Relaxed crystal structures

Ca2ZnGa3 (Cm), relaxed in r2SCAN:
{"group": "Cm", "cell": {"a": 10.554, "b": 4.451, "c": 7.316, "beta": 133.61}, "sites": [["Ca", "2a", 0, 0, 0], ["Ca", "2a", 0.0854, 0, 0.5845], ["Zn", "2a", 0.3757, 0, 0.1858], ["Ga", "2a", 0.3824, 0, 0.574], ["Ga", "2a", 0.7021, 0, 0.3955], ["Ga", "2a", 0.7073, 0, 0.013]]}

CaAgZn (C2/m), relaxed in OFR2:
{"group": "C2/m", "cell": {"a": 10.568, "b": 4.546, "c": 7.237, "beta": 132.99}, "sites": [["Ca", "4i", 0.0519, 0, 0.3051], ["Ag", "4i", 0.3285, 0, 0.2641], ["Zn", "4i", 0.3424, 0, 0.8983]]}

CaAcZn2 (Fm-3m), relaxed in r2SCAN:
{"group": "Fm-3m", "cell": {"a": 7.592}, "sites": [["Ca", "4a", 0, 0, 0], ["Ac", "4b", 0.5, 0.5, 0.5], ["Zn", "8c", 0.25, 0.25, 0.25]]}

CaPdZn (Pnma), relaxed in r2SCAN:
{"group": "Pnma", "cell": {"a": 7.124, "b": 4.418, "c": 7.596}, "sites": [["Ca", "4c", 0.0094, 0.25, 0.194], ["Pd", "4c", 0.2996, 0.25, 0.9026], ["Zn", "4c", 0.1717, 0.25, 0.581]]}

Ca2Zn3Ga (Cm), relaxed in r2SCAN:
{"group": "Cm", "cell": {"a": 10.525, "b": 4.452, "c": 7.291, "beta": 133.45}, "sites": [["Ca", "2a", 0, 0, 0], ["Ca", "2a", 0.0906, 0, 0.5934], ["Zn", "2a", 0.3803, 0, 0.5787], ["Zn", "2a", 0.3829, 0, 0.1866], ["Zn", "2a", 0.7103, 0, 0.0238], ["Ga", "2a", 0.7098, 0, 0.4035]]}

CaZnSn (P63/mmc), relaxed in r2SCAN:
{"group": "P6_3/mmc", "cell": {"a": 4.54, "c": 8.416}, "sites": [["Ca", "2a", 0, 0, 0], ["Zn", "2c", "1/3", "2/3", 0.25], ["Sn", "2d", "1/3", "2/3", 0.75]]}

Ca2AgZn3 (Cm), relaxed in r2SCAN:
{"group": "Cm", "cell": {"a": 10.472, "b": 4.589, "c": 7.36, "beta": 134.09}, "sites": [["Ca", "2a", 0, 0, 0], ["Ca", "2a", 0.1041, 0, 0.6062], ["Ag", "2a", 0.3912, 0, 0.5824], ["Zn", "2a", 0.3861, 0, 0.1975], ["Zn", "2a", 0.7088, 0, 0.3974], ["Zn", "2a", 0.7245, 0, 0.047]]}

CaMgZn (Amm2), relaxed in r2SCAN:
{"group": "Amm2", "cell": {"a": 9.414, "b": 5.92, "c": 10.168}, "sites": [["Ca", "4c", 0.198, 0, 0], ["Ca", "4c", 0.3232, 0, 0.3351], ["Mg", "4c", 0.2699, 0, 0.6628], ["Mg", "4d", 0, 0.2484, 0.2516], ["Zn", "2a", 0, 0, 0.4986], ["Zn", "2b", 0.5, 0, 0.845], ["Zn", "4e", 0.5, 0.2297, 0.0771]]}

SrCaZn2 (Pmc21), relaxed in r2SCAN:
{"group": "Pmc2_1", "cell": {"a": 4.432, "b": 6.136, "c": 8.504}, "sites": [["Sr", "2a", 0, 0.1367, 0], ["Ca", "2b", 0.5, 0.3645, 0.3582], ["Zn", "2a", 0, 0.3601, 0.6489], ["Zn", "2b", 0.5, 0.1681, 0.7002]]}
